Relaxed surfaces of BaRhIn3Sn (Pmma)

Miller indices refer to the conventional cell with roughly a = 8.9 Å, b = 4.5 Å, c = 8.0 Å. A slab's termination, or an adsorbate's site, needn't be the most stable one. Unless it was free, the lattice is the bulk crystal's, which may come from another functional.

A (001) slab (4 Ba, 12 In, 4 Rh and 4 Sn atoms), relaxed in r2SCAN:
24
Lattice="4.4394 0 0 0 8.7554 0 0 0 30.2037" pbc="T T F"
Ba 0 2.189 8.084
In 2.22 5.035 8.65
In 2.22 8.098 8.65
Rh 0 6.567 9.844
Sn 2.22 2.189 10.734
In 0 0.051 11.104
In 0 4.327 11.104
Sn 2.22 6.567 11.497
Rh 0 2.189 12.599
In 2.22 0.621 13.502
In 2.22 3.757 13.502
Ba 0 6.567 14.21
Ba 0 2.189 15.993
In 2.22 4.999 16.702
In 2.22 8.135 16.702
Rh 0 6.567 17.605
Sn 2.22 2.189 18.707
In 0 4.429 19.1
In 0 8.705 19.1
Sn 2.22 6.567 19.469
Rh 0 2.189 20.36
In 2.22 0.658 21.553
In 2.22 3.72 21.553
Ba 0 6.567 22.12

A (012) slab (8 Ba, 24 In, 8 Rh and 8 Sn atoms), relaxed in r2SCAN:
48
Lattice="8.7554 0 0 0 11.9775 0 0 0 27.0374" pbc="T T F"
Sn 2.189 1.506 7.709
Ba 2.189 9.853 8.373
Rh 2.189 4.136 8.453
In 0.625 6.432 8.748
In 3.753 6.432 8.748
In 4.543 3.197 8.843
In 8.59 3.197 8.843
In 5.04 0.195 9.278
In 8.093 0.195 9.278
Ba 6.567 8.671 9.576
Sn 6.567 5.198 10.114
Rh 6.567 2.385 10.251
Sn 2.189 4.679 10.979
Rh 2.189 7.554 11.171
Ba 2.189 1.194 11.393
In 0.592 9.79 11.73
In 3.785 9.79 11.73
In 4.443 6.551 11.974
In 8.69 6.551 11.974
In 4.992 3.376 12.309
In 8.141 3.376 12.309
Ba 6.567 0.01 12.645
Rh 6.567 5.639 13.182
Sn 6.567 8.502 13.152
Sn 2.189 7.953 13.886
Rh 2.189 10.815 13.855
Ba 2.189 4.467 14.392
In 0.614 1.1 14.728
In 3.763 1.1 14.728
In 0.065 9.903 15.063
In 4.313 9.903 15.063
In 4.97 6.664 15.307
In 8.163 6.664 15.307
Ba 6.567 3.282 15.645
Rh 6.567 8.9 15.866
Sn 6.567 11.775 16.059
Rh 2.189 2.092 16.786
Sn 2.189 11.257 16.924
Ba 2.189 7.783 17.461
In 0.662 4.281 17.759
In 3.716 4.281 17.759
In 0.166 1.28 18.194
In 4.212 1.28 18.194
In 5.003 10.022 18.289
In 8.13 10.022 18.289
Rh 6.567 0.341 18.584
Ba 6.567 6.602 18.664
Sn 6.567 2.971 19.328

A (101) slab (8 Ba, 24 In, 8 Rh and 8 Sn atoms), relaxed in r2SCAN:
48
Lattice="8.8788 0 0 0 11.8864 0 0 0 27.6432" pbc="T T F"
In 0 9.226 8.106
Ba 4.439 0.606 8.864
Ba 0 0.745 8.89
Sn 2.256 7.013 8.932
Sn 6.623 7.013 8.932
In 2.256 3.455 9.477
In 6.622 3.455 9.477
In 2.307 9.905 10.029
In 6.572 9.905 10.029
In 0 5.426 10.401
Rh 4.439 8.129 10.433
In 4.439 5.5 10.479
Rh 0 8.037 10.583
Rh 0 2.997 11.412
Rh 4.439 3.029 11.367
In 2.228 1.151 11.708
In 6.651 1.151 11.708
In 2.219 7.49 12.065
In 6.66 7.49 12.065
Sn 2.218 4.22 12.55
Sn 6.661 4.22 12.55
Ba 0 10.328 12.987
Ba 4.439 10.319 13.07
In 0 2.186 13.835
In 4.439 2.239 13.808
Ba 0 5.993 14.573
Ba 4.439 5.984 14.656
Sn 2.221 0.205 15.093
Sn 6.657 0.205 15.093
In 2.22 8.821 15.578
In 6.658 8.821 15.578
In 2.212 3.274 15.935
In 6.667 3.274 15.935
Rh 4.439 1.429 16.231
Rh 0 1.396 16.276
Rh 4.439 8.275 17.06
Rh 0 8.183 17.211
In 0 10.812 17.165
In 4.439 10.886 17.242
In 2.133 6.406 17.614
In 6.746 6.406 17.614
In 2.183 0.97 18.167
In 6.696 0.97 18.167
Sn 2.184 9.298 18.711
Sn 6.695 9.298 18.711
Ba 4.439 3.681 18.754
Ba 0 3.82 18.779
In 4.439 7.086 19.537

A (102) slab (6 Ba, 18 In, 6 Rh and 6 Sn atoms), relaxed in r2SCAN with the first 15 atoms held:
36
Lattice="4.4394 0 0 0 19.268 0 0 0 26.8442" pbc="T T F"
In 2.22 4.911 11.638
In 2.22 13.109 11.553
In 0 18.644 11.596
Sn 2.22 16.463 12.091
In 2.22 10.284 12.85
Rh 0 12.106 13.094
Ba 0 7.37 13.27
In 0 14.665 13.422
Ba 0 2.693 13.574
Rh 0 17.225 13.75
In 2.22 19.047 13.994
Sn 2.22 12.868 14.753
In 2.22 5.152 15.206
In 0 10.687 15.249
In 2.22 16.222 15.291
In 2.22 2.016 8.033
In 0 7.613 7.989
Sn 2.22 5.325 8.364
In 2.22 18.387 9.033
Rh 0 0.921 9.542
In 0 3.527 9.598
Ba 0 15.539 9.679
Ba 0 10.574 10.019
Rh 0 6 10.322
In 2.22 7.772 10.344
Sn 2.22 1.605 11.127
Sn 2.22 8.437 15.716
In 2.22 2.305 16.49
Rh 0 3.996 16.639
Ba 0 18.797 16.752
Ba 0 13.809 17.168
In 0 6.504 17.297
Rh 0 9.108 17.28
In 2.22 10.968 17.799
Sn 2.22 4.651 18.347
In 2.22 8.083 18.789
